Relaxed structures: ZrN on AlSb(001)

The contact is strained to fit the semiconductor's face, in one or more orientations, and the learned potential PET-MAD chose the terminations. DFT then relaxed each cell, with the semiconductor's middle held.

A periodic cell with two interfaces (Al41N54Sb46Zr54), relaxed in r2SCAN:
195
Lattice="4.3701 8.7402 0 -8.7402 4.3701 0 -2.9109 -0.6994 42.139" pbc="T T T"
Al -2.185 2.185 0.772
Al -6.555 6.555 0.772
Al -2.185 6.555 0.772
Al 2.185 6.555 0.772
Al -2.185 10.925 0.772
Sb -6.555 4.37 2.318
Sb -2.185 4.37 2.318
Sb -6.555 8.74 2.318
Sb -2.185 8.74 2.318
Sb 2.185 8.74 2.318
Al -8.74 4.37 3.863
Al -4.37 4.37 3.863
Al 0 4.37 3.863
Al -4.37 8.74 3.863
Al 0 8.74 3.863
Sb -4.37 2.185 5.408
Sb 0 2.185 5.408
Sb -4.37 6.555 5.408
Sb 0 6.555 5.408
Sb -4.37 10.925 5.408
Al -2.193 6.523 6.946
Al -2.175 10.98 6.923
Al -2.198 2.117 6.952
Al 2.184 6.54 6.973
Al -6.549 6.633 6.995
Sb -2.186 8.769 8.374
Sb -2.255 4.3 8.478
Sb -6.47 4.416 8.492
Sb 2.187 8.694 8.547
Sb -6.635 8.804 8.637
Al -8.632 4.348 10.024
Al -0.089 8.641 10.043
Al -4.297 8.778 9.991
Al -0.193 4.383 10.144
Al -4.344 4.363 10.165
Sb 0.217 2.155 11.621
Sb -1.022 6.561 11.614
Sb -4.03 6.665 11.619
Sb -3.856 10.942 11.593
Sb -4.525 2.025 11.679
Sb 2.137 7.089 12.03
Al -2.127 1.219 12.542
N -2.158 1.46 14.556
Zr 0.084 2.24 14.648
Zr -2.913 10.947 14.644
N -7.984 4.392 14.728
N -0.704 4.394 14.709
Zr -5.81 5.124 14.75
Zr 1.487 5.175 14.679
Zr -1.428 6.573 14.669
N -6.532 7.335 14.726
Zr -4.351 8.01 14.672
Zr 2.962 7.974 14.717
N -2.176 8.761 14.695
Zr -0.068 9.493 14.683
N -5.103 2.99 14.775
Zr -2.917 3.696 14.759
N -3.602 5.802 14.789
N 0.668 7.344 14.823
N -5.05 10.17 14.796
N 0.021 2.212 16.9
N -2.899 3.664 16.898
N -5.811 5.131 16.896
N 1.478 5.134 16.883
N -1.447 6.578 16.916
N -4.355 8.03 16.898
N 2.925 8.024 16.931
N 0.014 9.5 16.894
N -2.902 10.949 16.893
Zr -2.156 1.468 16.967
Zr -5.101 2.933 17.008
Zr -8.002 4.395 17.006
Zr -0.703 4.396 16.998
Zr -3.614 5.85 17.018
Zr -6.554 7.328 17.004
Zr 0.726 7.317 17.002
Zr -2.167 8.765 17.006
Zr -5.071 10.216 17.007
Zr -2.896 3.662 19.21
Zr -5.82 5.131 19.228
Zr -8.726 6.582 19.234
Zr -1.448 6.583 19.246
Zr -4.354 8.036 19.239
Zr -7.272 9.488 19.241
Zr 0.006 9.506 19.229
Zr -2.904 10.95 19.242
Zr -5.81 12.416 19.242
N -2.176 1.486 19.265
N -5.086 2.941 19.296
N -8.001 4.395 19.284
N -0.717 4.4 19.293
N -3.63 5.852 19.296
N -6.541 7.314 19.288
N 0.745 7.31 19.284
N -2.174 8.769 19.294
N -5.091 10.228 19.299
Zr -2.179 1.478 21.55
N -2.901 3.667 21.486
Zr -8.005 4.405 21.544
N -5.816 5.126 21.494
N -8.731 6.584 21.494
N -1.444 6.581 21.502
Zr 0.743 7.316 21.548
N -4.359 8.044 21.5
N -7.273 9.499 21.502
N 0.014 9.498 21.493
N -2.901 10.953 21.502
N -5.817 12.407 21.505
Zr -5.081 2.937 21.56
Zr -0.72 4.396 21.556
Zr -3.625 5.863 21.556
Zr -6.543 7.307 21.551
Zr -2.177 8.767 21.554
Zr -5.087 10.225 21.562
Zr -2.905 3.67 23.784
Zr -5.806 5.14 23.781
Zr -8.739 6.568 23.777
Zr -1.444 6.601 23.779
Zr -4.368 8.022 23.792
Zr -7.263 9.485 23.783
Zr 0.012 9.476 23.778
Zr -2.911 10.969 23.781
Zr -5.811 12.428 23.791
N -2.184 1.487 23.87
N -5.09 2.94 23.88
N -7.995 4.401 23.894
N -0.716 4.399 23.878
N -3.623 5.855 23.877
N -6.547 7.308 23.895
N 0.748 7.302 23.885
N -2.182 8.777 23.883
N -5.088 10.225 23.911
Zr -5.089 2.946 26.015
Zr -0.718 4.391 26.016
N -5.755 5.109 26.012
N -8.794 6.601 26.015
N -1.405 6.596 26.035
N -7.276 9.445 26.033
N -0.03 9.484 26.035
N -2.902 11.006 26.034
Zr -2.193 1.478 26.109
N -2.901 3.669 26.094
Zr -7.988 4.41 26.13
Zr -3.614 5.863 26.111
Zr -6.558 7.302 26.128
Zr 0.744 7.295 26.108
N -4.395 8.034 26.066
Zr -2.183 8.784 26.106
Zr -5.084 10.223 26.081
N -5.78 12.418 26.062
Sb -7.278 5.86 28.842
Sb -2.828 0.923 29.129
Sb -2.988 6.428 29.13
Sb 1.452 6.743 29.06
Sb -2.902 9.349 29.057
Al -9.33 5.836 30.519
Al -5.227 5.882 30.519
Al -5.095 10.23 30.509
Al -5.089 1.298 30.577
Al -0.731 6.052 30.579
Sb -5.08 3.621 31.98
Sb -0.74 3.728 31.979
Sb -9.331 3.659 32.104
Sb -5.229 8.059 32.103
Sb -0.725 8.045 32.313
Al -7.19 3.651 33.649
Al -2.91 3.673 33.56
Al -7.37 8.065 33.649
Al -3.013 8.048 33.67
Al 1.562 8.039 33.671
Sb -2.89 1.514 35.167
Sb -2.932 5.832 35.167
Sb -7.281 5.858 35.174
Sb -7.28 10.228 35.206
Sb -2.912 10.227 35.206
Al -5.096 1.486 36.731
Al -9.466 5.856 36.731
Al -5.096 5.856 36.731
Al -0.726 5.856 36.731
Al -5.096 10.226 36.731
Sb -9.466 3.671 38.276
Sb -5.096 3.671 38.276
Sb -0.726 3.671 38.276
Sb -5.096 8.041 38.276
Sb -0.726 8.041 38.276
Al -7.281 3.671 39.821
Al -2.911 3.671 39.821
Al -7.281 8.041 39.821
Al -2.911 8.041 39.821
Al 1.459 8.041 39.821
Sb -2.911 1.486 41.367
Sb -7.281 5.856 41.367
Sb -2.911 5.856 41.367
Sb -7.281 10.226 41.367
Sb -2.911 10.226 41.367
